Relaxed structures from a DFT study of the Al vacancy on Al-terminated D023 Al3Zr(112)

They can include metastable forms and reference structures, such as a clean host or a free molecule. Learned potentials proposed many of the starting structures, and made any amorphous part.

A slab (Al45Zr14), relaxed in r2SCAN with the first 24 atoms held:
59
Lattice="5.6591 -9.0651 0 5.6591 9.0651 0 0 0 24" pbc="T T F"
Al 4.244 -5.974 6.5
Al 7.074 -5.974 6.5
Al 4.244 3.091 6.5
Al 7.074 3.091 6.5
Al 5.659 -8.469 7.169
Al 5.659 0.596 7.169
Zr 2.83 0.707 7.206
Zr 8.489 0.707 7.206
Al 1.415 -1.883 7.844
Al 4.244 -1.883 7.844
Al 7.074 -1.883 7.844
Al 9.903 -1.883 7.844
Zr 2.83 -4.473 8.482
Zr 8.489 -4.473 8.482
Al 5.659 -4.362 8.519
Al 5.659 4.703 8.519
Al 1.415 2.208 9.188
Al 4.244 2.208 9.188
Al 7.074 2.208 9.188
Al 9.903 2.208 9.188
Al 2.83 -0.287 9.858
Al 8.489 -0.287 9.858
Zr 5.659 -0.176 9.894
Zr 5.659 8.889 9.894
Al 4.234 -2.762 10.507
Al 7.084 -2.767 10.534
Al 4.238 6.311 10.497
Al 7.085 6.31 10.504
Zr 5.661 -5.395 11.175
Zr 5.658 3.666 11.176
Al 2.83 3.836 11.221
Al 8.487 3.833 11.219
Al 1.424 1.305 11.937
Al 4.258 1.288 11.942
Al 7.065 1.285 11.934
Al 9.914 1.304 11.947
Al 5.667 7.947 12.538
Al 5.663 -1.165 12.562
Zr 8.499 -1.058 12.553
Zr 2.83 -1.046 12.573
Al 4.251 -3.619 13.115
Al 4.246 5.473 13.099
Al 7.067 5.466 13.127
Al 7.094 -3.662 13.211
Zr 2.839 2.801 13.851
Zr 8.454 2.781 13.863
Al 5.646 2.718 14.126
Al 5.648 -6.149 14.157
Al 4.254 0.377 14.805
Al 7.047 0.355 14.775
Al 9.901 0.438 14.767
Al 1.405 0.486 14.793
Zr 5.665 -2.116 15.183
Zr 5.676 7.104 15.178
Al 8.53 -2.054 15.291
Al 2.837 -1.988 15.392
Al 7.03 4.621 15.642
Al 4.304 4.665 15.593
Al 4.056 -4.45 15.662

A slab (Al45Zr14), relaxed in r2SCAN with the first 24 atoms held:
59
Lattice="5.6591 -9.0651 0 5.6591 9.0651 0 0 0 24" pbc="T T F"
Al 4.244 -5.974 6.5
Al 7.074 -5.974 6.5
Al 4.244 3.091 6.5
Al 7.074 3.091 6.5
Al 5.659 -8.469 7.169
Al 5.659 0.596 7.169
Zr 2.83 0.707 7.206
Zr 8.489 0.707 7.206
Al 1.415 -1.883 7.844
Al 4.244 -1.883 7.844
Al 7.074 -1.883 7.844
Al 9.903 -1.883 7.844
Zr 2.83 -4.473 8.482
Zr 8.489 -4.473 8.482
Al 5.659 -4.362 8.519
Al 5.659 4.703 8.519
Al 1.415 2.208 9.188
Al 4.244 2.208 9.188
Al 7.074 2.208 9.188
Al 9.903 2.208 9.188
Al 2.83 -0.287 9.858
Al 8.489 -0.287 9.858
Zr 5.659 -0.176 9.894
Zr 5.659 8.889 9.894
Al 4.236 -2.751 10.506
Al 7.088 -2.755 10.511
Al 4.23 6.31 10.511
Al 7.082 6.314 10.506
Zr 5.659 -5.391 11.168
Zr 5.659 3.674 11.167
Al 2.83 3.83 11.209
Al 8.489 3.842 11.209
Al 1.401 1.283 11.932
Al 4.259 1.283 11.932
Al 7.083 1.3 11.92
Al 9.895 1.3 11.921
Zr 2.83 -1.052 12.582
Al 5.668 -1.144 12.555
Zr 8.489 -1.062 12.62
Al 5.651 7.921 12.554
Al 4.255 -3.599 13.131
Al 7.068 -3.635 13.128
Al 4.25 5.43 13.128
Al 7.064 5.466 13.131
Zr 2.83 2.758 13.834
Zr 8.489 2.85 13.841
Al 5.66 -6.256 14.106
Al 5.658 2.81 14.107
Al 7.064 0.488 14.679
Al 9.914 0.487 14.679
Al 1.399 0.4 14.791
Al 4.261 0.4 14.791
Zr 5.738 -1.996 15.197
Zr 5.582 7.069 15.197
Al 2.83 -2.003 15.426
Al 7.116 -4.491 15.639
Al 4.202 4.575 15.639
Al 4.25 -4.404 15.658
Al 7.07 4.661 15.658

A slab (Al45Zr14), relaxed in r2SCAN with the first 24 atoms held:
59
Lattice="5.6591 -9.0651 0 5.6591 9.0651 0 0 0 24" pbc="T T F"
Al 4.244 -5.974 6.5
Al 7.074 -5.974 6.5
Al 4.244 3.091 6.5
Al 7.074 3.091 6.5
Al 5.659 -8.469 7.169
Al 5.659 0.596 7.169
Zr 2.83 0.707 7.206
Zr 8.489 0.707 7.206
Al 1.415 -1.883 7.844
Al 4.244 -1.883 7.844
Al 7.074 -1.883 7.844
Al 9.903 -1.883 7.844
Zr 2.83 -4.473 8.482
Zr 8.489 -4.473 8.482
Al 5.659 -4.362 8.519
Al 5.659 4.703 8.519
Al 1.415 2.208 9.188
Al 4.244 2.208 9.188
Al 7.074 2.208 9.188
Al 9.903 2.208 9.188
Al 2.83 -0.287 9.858
Al 8.489 -0.287 9.858
Zr 5.659 -0.176 9.894
Zr 5.659 8.889 9.894
Al 4.239 -2.765 10.51
Al 7.09 -2.761 10.501
Al 4.242 6.308 10.501
Al 7.095 6.312 10.512
Zr 5.656 -5.406 11.17
Zr 5.66 3.666 11.175
Al 2.83 3.83 11.212
Al 8.489 3.824 11.213
Al 4.241 1.293 11.924
Al 7.059 1.289 11.949
Al 9.896 1.291 11.927
Al 1.407 1.293 11.966
Al 5.667 -1.145 12.541
Al 5.655 7.936 12.534
Zr 8.491 -1.063 12.552
Zr 2.826 -1.046 12.627
Al 4.291 -3.642 13.124
Al 7.103 -3.613 13.12
Al 7.05 5.422 13.131
Al 4.264 5.453 13.131
Zr 2.875 2.819 13.857
Zr 8.498 2.805 13.871
Al 5.67 -6.295 14.094
Al 5.678 2.792 14.096
Al 4.356 0.405 14.681
Al 7.086 0.417 14.771
Al 9.837 0.41 14.779
Al 2.905 -2.32 15.221
Zr 5.715 -2.043 15.17
Zr 5.727 7.117 15.167
Al 8.547 -2.047 15.352
Al 4.311 -4.53 15.703
Al 7.123 -4.483 15.661
Al 4.275 4.63 15.655
Al 7.049 4.579 15.694

A slab (Al45Zr14), relaxed in r2SCAN with the first 24 atoms held:
59
Lattice="5.6591 -9.0651 0 5.6591 9.0651 0 0 0 24" pbc="T T F"
Al 4.244 -5.974 6.5
Al 7.074 -5.974 6.5
Al 4.244 3.091 6.5
Al 7.074 3.091 6.5
Al 5.659 -8.469 7.169
Al 5.659 0.596 7.169
Zr 2.83 0.707 7.206
Zr 8.489 0.707 7.206
Al 1.415 -1.883 7.844
Al 4.244 -1.883 7.844
Al 7.074 -1.883 7.844
Al 9.903 -1.883 7.844
Zr 2.83 -4.473 8.482
Zr 8.489 -4.473 8.482
Al 5.659 -4.362 8.519
Al 5.659 4.703 8.519
Al 1.415 2.208 9.188
Al 4.244 2.208 9.188
Al 7.074 2.208 9.188
Al 9.903 2.208 9.188
Al 2.83 -0.287 9.858
Al 8.489 -0.287 9.858
Zr 5.659 -0.176 9.894
Zr 5.659 8.889 9.894
Al 4.238 -2.751 10.503
Al 7.094 -2.748 10.51
Al 4.225 6.317 10.51
Al 7.081 6.314 10.503
Zr 5.657 -5.395 11.182
Zr 5.662 3.67 11.182
Al 2.83 3.835 11.186
Al 8.489 3.853 11.207
Al 1.403 1.296 11.928
Al 4.258 1.296 11.928
Al 7.082 1.291 11.943
Al 9.897 1.291 11.943
Al 5.659 -1.114 12.559
Zr 2.831 -1.03 12.566
Al 5.663 7.951 12.56
Zr 8.491 -1.104 12.681
Al 6.983 -3.675 13.088
Al 4.243 -3.582 13.118
Al 4.34 5.389 13.09
Al 7.079 5.483 13.118
Zr 2.83 2.831 13.79
Zr 8.489 2.86 13.844
Al 5.669 -6.163 14.132
Al 5.651 2.897 14.13
Al 6.968 0.538 14.72
Al 10.011 0.54 14.721
Al 1.421 0.475 14.776
Al 4.241 0.474 14.776
Al 8.491 -3.536 15.174
Zr 5.763 -1.991 15.189
Zr 5.557 7.077 15.19
Al 2.83 -1.952 15.362
Al 4.174 -4.38 15.646
Al 7.138 4.685 15.646
Al 8.49 -1.139 15.929

A slab (Al45Zr14), relaxed in r2SCAN with the first 24 atoms held:
59
Lattice="5.6591 -9.0651 0 5.6591 9.0651 0 0 0 24" pbc="T T F"
Al 4.244 -5.974 6.5
Al 7.074 -5.974 6.5
Al 4.244 3.091 6.5
Al 7.074 3.091 6.5
Al 5.659 -8.469 7.169
Al 5.659 0.596 7.169
Zr 2.83 0.707 7.206
Zr 8.489 0.707 7.206
Al 1.415 -1.883 7.844
Al 4.244 -1.883 7.844
Al 7.074 -1.883 7.844
Al 9.903 -1.883 7.844
Zr 2.83 -4.473 8.482
Zr 8.489 -4.473 8.482
Al 5.659 -4.362 8.519
Al 5.659 4.703 8.519
Al 1.415 2.208 9.188
Al 4.244 2.208 9.188
Al 7.074 2.208 9.188
Al 9.903 2.208 9.188
Al 2.83 -0.287 9.858
Al 8.489 -0.287 9.858
Zr 5.659 -0.176 9.894
Zr 5.659 8.889 9.894
Al 4.234 -2.757 10.496
Al 7.084 -2.757 10.496
Al 4.232 6.303 10.507
Al 7.086 6.303 10.507
Zr 5.659 -5.39 11.152
Zr 5.659 3.658 11.176
Al 2.82 3.82 11.227
Al 8.498 3.82 11.227
Al 1.396 1.299 11.95
Al 9.923 1.299 11.95
Al 4.241 1.298 11.951
Al 7.078 1.298 11.951
Al 5.659 -1.137 12.529
Al 5.659 7.907 12.542
Zr 2.822 -1.054 12.569
Zr 8.497 -1.054 12.569
Al 4.22 -3.597 13.108
Al 7.099 -3.597 13.108
Al 4.259 5.443 13.135
Al 7.06 5.443 13.135
Zr 2.829 2.788 13.877
Zr 8.491 2.788 13.878
Al 5.66 2.78 14.11
Al 1.413 0.406 14.822
Al 4.253 0.417 14.769
Al 7.067 0.417 14.769
Al 9.906 0.405 14.822
Zr 5.66 -2.039 15.136
Zr 5.66 7.052 15.187
Al 2.829 -2.053 15.367
Al 8.491 -2.054 15.367
Al 4.228 -4.452 15.673
Al 7.091 -4.453 15.672
Al 4.252 4.595 15.66
Al 7.067 4.595 15.66
